Relaxed structures from a DFT study of Mo(cyclo[CCHCHCHCHCH]) adsorbed on Si-terminated hexagonal MoSi2(10-11)

They can include metastable forms and reference structures, such as a clean host or a free molecule. Learned potentials proposed many of the starting structures, and made any amorphous part.

A slab (C6H5Mo19Si42), relaxed in rev-vdW-DF2 with the first 27 atoms held:
72
Lattice="10.3614 0 0 -1.1248 10.3002 0 0 0 25" pbc="T T F"
Si 4.466 0.665 6
Si 9.451 2.389 6.018
Si 7.545 4.098 6
Si 2.169 5.822 6.018
Si 0.262 7.532 6
Si 5.248 9.255 6.018
Si 1.502 1.751 6.596
Si 4.58 5.184 6.596
Si 7.659 8.617 6.596
Si 7.383 1.099 7.139
Mo 5.476 2.832 7.148
Si 0.1 4.532 7.139
Mo 8.555 6.265 7.148
Si 3.179 7.965 7.139
Mo 1.273 9.699 7.148
Mo 9.818 0.487 7.717
Mo 2.536 3.92 7.717
Mo 5.614 7.354 7.717
Si 3.408 1.566 8.296
Mo 8.417 3.292 8.287
Si 6.487 4.999 8.296
Mo 1.134 6.726 8.287
Si -0.796 8.433 8.296
Mo 4.213 10.159 8.287
Si 0.491 2.657 8.839
Si 3.57 6.09 8.839
Si 6.649 9.524 8.839
Si 1.388 0.374 9.392
Si 6.381 2.1 9.413
Si 4.471 3.797 9.37
Si 9.441 5.543 9.42
Si 7.539 7.239 9.372
Si 2.148 8.956 9.417
Si 8.775 1.464 10.062
Si 1.477 4.91 10.08
Si 4.562 8.338 10.081
Si 4.306 0.797 10.51
Mo 5.395 5.982 10.509
Mo 8.514 9.412 10.473
Mo 2.337 2.554 10.571
Si 7.37 4.262 10.557
Si 0.082 7.684 10.587
Mo 6.722 0.178 11.174
Mo 9.775 3.608 11.163
Mo 2.503 7.031 11.185
Mo 5.312 3.001 11.591
Mo 8.329 6.491 11.6
Mo 1.066 9.905 11.634
Si 0.261 1.222 11.812
Si 3.482 4.667 11.831
Si 6.44 8.113 11.851
Si 7.707 2.396 12.219
Si 3.494 9.236 12.239
Si 0.31 5.853 12.287
Si 3.517 1.515 12.711
Si 1.348 3.526 12.75
Si 6.395 5.108 12.765
Si 9.371 8.576 12.816
Si 7.629 10.263 12.839
Si 4.515 6.892 12.879
Mo 2.311 5.875 13.778
C 1.654 3.918 14.569
H 3.794 3.392 14.655
H -0.376 4.736 14.811
C 3.03 4.094 14.988
C 0.679 4.856 15.073
C 3.415 5.212 15.761
C 1.093 6.016 15.773
H 4.468 5.354 16.009
H 0.356 6.779 16.029
C 2.469 6.217 16.08
H 2.788 7.136 16.572

A slab (C6H5Mo19Si42), relaxed in rev-vdW-DF2 with the first 27 atoms held:
72
Lattice="10.3614 0 0 -1.1248 10.3002 0 0 0 25" pbc="T T F"
Si 4.466 0.665 6
Si 9.451 2.389 6.018
Si 7.545 4.098 6
Si 2.169 5.822 6.018
Si 0.262 7.532 6
Si 5.248 9.255 6.018
Si 1.502 1.751 6.596
Si 4.58 5.184 6.596
Si 7.659 8.617 6.596
Si 7.383 1.099 7.139
Mo 5.476 2.832 7.148
Si 0.1 4.532 7.139
Mo 8.555 6.265 7.148
Si 3.179 7.965 7.139
Mo 1.273 9.699 7.148
Mo 9.818 0.487 7.717
Mo 2.536 3.92 7.717
Mo 5.614 7.354 7.717
Si 3.408 1.566 8.296
Mo 8.417 3.292 8.287
Si 6.487 4.999 8.296
Mo 1.134 6.726 8.287
Si -0.796 8.433 8.296
Mo 4.213 10.159 8.287
Si 0.491 2.657 8.839
Si 3.57 6.09 8.839
Si 6.649 9.524 8.839
Si 1.388 0.384 9.384
Si 6.371 2.078 9.401
Si 4.482 3.783 9.385
Si 9.427 5.536 9.407
Si 7.537 7.244 9.368
Si 2.164 8.976 9.394
Si 8.783 1.473 10.077
Si 1.446 4.894 10.059
Si 4.574 8.345 10.074
Si 7.371 4.232 10.52
Si 0.027 7.682 10.536
Mo 8.497 9.424 10.481
Si 4.28 0.806 10.577
Mo 2.397 2.566 10.579
Mo 5.407 5.952 10.568
Mo 2.438 7.11 11.105
Mo 6.705 0.191 11.191
Mo 9.798 3.618 11.169
Mo 5.32 3 11.631
Si 3.38 4.804 11.628
Mo 8.324 6.456 11.582
Mo 1.026 9.837 11.593
Si 0.253 1.206 11.862
Si 6.447 8.094 11.922
Si 7.686 2.429 12.235
Si 0.346 5.918 12.229
Si 3.462 9.259 12.246
Si 6.563 5.032 12.795
Si 4.347 6.951 12.762
Si 9.334 8.536 12.811
Si 1.184 3.51 12.894
Si 7.646 10.295 12.868
Si 2.965 1.314 12.992
Mo 3.441 3.528 13.671
C 4.311 5.766 14.231
C 5.681 5.176 14.538
H 2.263 6.018 14.906
H 6.262 3.036 14.956
C 5.448 3.761 15.013
C 3.191 5.45 15.024
H 6.275 5.815 15.226
C 4.351 3.452 15.835
C 3.205 4.293 15.862
H 4.312 2.489 16.35
H 2.335 4.032 16.463

A slab (C6H5Mo19Si42), relaxed in rev-vdW-DF2 with the first 27 atoms held:
72
Lattice="10.3614 0 0 -1.1248 10.3002 0 0 0 25" pbc="T T F"
Si 4.466 0.665 6
Si 9.451 2.389 6.018
Si 7.545 4.098 6
Si 2.169 5.822 6.018
Si 0.262 7.532 6
Si 5.248 9.255 6.018
Si 1.502 1.751 6.596
Si 4.58 5.184 6.596
Si 7.659 8.617 6.596
Si 7.383 1.099 7.139
Mo 5.476 2.832 7.148
Si 0.1 4.532 7.139
Mo 8.555 6.265 7.148
Si 3.179 7.965 7.139
Mo 1.273 9.699 7.148
Mo 9.818 0.487 7.717
Mo 2.536 3.92 7.717
Mo 5.614 7.354 7.717
Si 3.408 1.566 8.296
Mo 8.417 3.292 8.287
Si 6.487 4.999 8.296
Mo 1.134 6.726 8.287
Si -0.796 8.433 8.296
Mo 4.213 10.159 8.287
Si 0.491 2.657 8.839
Si 3.57 6.09 8.839
Si 6.649 9.524 8.839
Si 1.395 0.353 9.383
Si 6.353 2.102 9.408
Si 4.461 3.805 9.369
Si 9.445 5.543 9.39
Si 7.545 7.251 9.379
Si 2.171 8.944 9.409
Si 8.732 1.458 10.059
Si 1.495 4.908 10.062
Si 4.582 8.338 10.079
Si 4.301 0.798 10.504
Si 7.312 4.239 10.541
Mo 5.414 5.982 10.485
Mo 2.333 2.507 10.572
Si 0.083 7.679 10.566
Mo 8.553 9.428 10.572
Mo 9.726 3.679 11.109
Mo 6.724 0.182 11.162
Mo 2.507 7.057 11.19
Mo 5.249 3.017 11.595
Mo 8.314 6.398 11.58
Mo 1.084 9.899 11.643
Si 0.266 1.387 11.653
Si 3.392 4.684 11.872
Si 6.416 8.058 11.858
Si 7.635 2.46 12.236
Si 0.393 5.818 12.242
Si 3.457 9.331 12.243
Si 1.335 3.566 12.729
Si 3.538 1.541 12.828
Si 6.265 5.108 12.818
Si 8.464 0.014 12.906
Si 4.58 6.865 12.878
Si 9.222 8.156 12.958
Mo 0.381 0.04 13.676
C 2.326 1.472 14.279
C 1.395 2.665 14.449
H 9.519 2.733 14.634
C 0.046 2.126 14.837
H 1.844 9.885 15.133
C 2.211 0.373 15.15
H 1.809 3.41 15.166
C -0.064 1.054 15.739
C 1.025 0.159 15.92
H 9.336 0.826 16.202
H -0.181 9.605 16.59

A slab (C6H5Mo19Si42), relaxed in rev-vdW-DF2 with the first 27 atoms held:
72
Lattice="10.3614 0 0 -1.1248 10.3002 0 0 0 25" pbc="T T F"
Si 4.466 0.665 6
Si 9.451 2.389 6.018
Si 7.545 4.098 6
Si 2.169 5.822 6.018
Si 0.262 7.532 6
Si 5.248 9.255 6.018
Si 1.502 1.751 6.596
Si 4.58 5.184 6.596
Si 7.659 8.617 6.596
Si 7.383 1.099 7.139
Mo 5.476 2.832 7.148
Si 0.1 4.532 7.139
Mo 8.555 6.265 7.148
Si 3.179 7.965 7.139
Mo 1.273 9.699 7.148
Mo 9.818 0.487 7.717
Mo 2.536 3.92 7.717
Mo 5.614 7.354 7.717
Si 3.408 1.566 8.296
Mo 8.417 3.292 8.287
Si 6.487 4.999 8.296
Mo 1.134 6.726 8.287
Si -0.796 8.433 8.296
Mo 4.213 10.159 8.287
Si 0.491 2.657 8.839
Si 3.57 6.09 8.839
Si 6.649 9.524 8.839
Si 1.39 0.379 9.357
Si 6.366 2.096 9.422
Si 4.464 3.805 9.367
Si 9.442 5.534 9.418
Si 7.541 7.245 9.375
Si 2.151 8.987 9.414
Si 8.78 1.478 10.084
Si 1.471 4.926 10.108
Si 4.556 8.358 10.077
Mo 2.342 2.559 10.467
Mo 5.376 5.993 10.514
Si 4.27 0.824 10.57
Si 7.34 4.259 10.571
Si 0.04 7.691 10.61
Mo 8.556 9.413 10.551
Mo 2.497 7.097 11.103
Mo 6.722 0.184 11.164
Mo 9.792 3.646 11.211
Mo 5.266 3.04 11.591
Mo 8.265 6.456 11.597
Mo 1.097 9.944 11.608
Si 0.312 1.292 11.809
Si 3.392 4.696 11.833
Si 6.313 8.082 11.92
Si 7.663 2.43 12.244
Si 0.361 5.921 12.303
Si 3.535 9.377 12.303
Si 3.261 1.786 12.776
Si 1.52 3.486 12.833
Si 6.245 5.138 12.835
Si 8.698 0.057 12.851
Si 4.431 6.874 12.978
Si 8.78 8.339 13.085
Mo 1.82 7.818 13.552
H 1.486 0.15 14.28
C -0.204 8.332 14.41
C 0.664 9.463 14.637
H -0.477 6.221 14.925
C 0.177 7.091 15.02
C 1.884 9.327 15.35
H 2.541 10.192 15.454
C 1.439 6.934 15.645
C 2.318 8.052 15.783
H 1.746 5.948 15.995
H 3.293 7.93 16.253
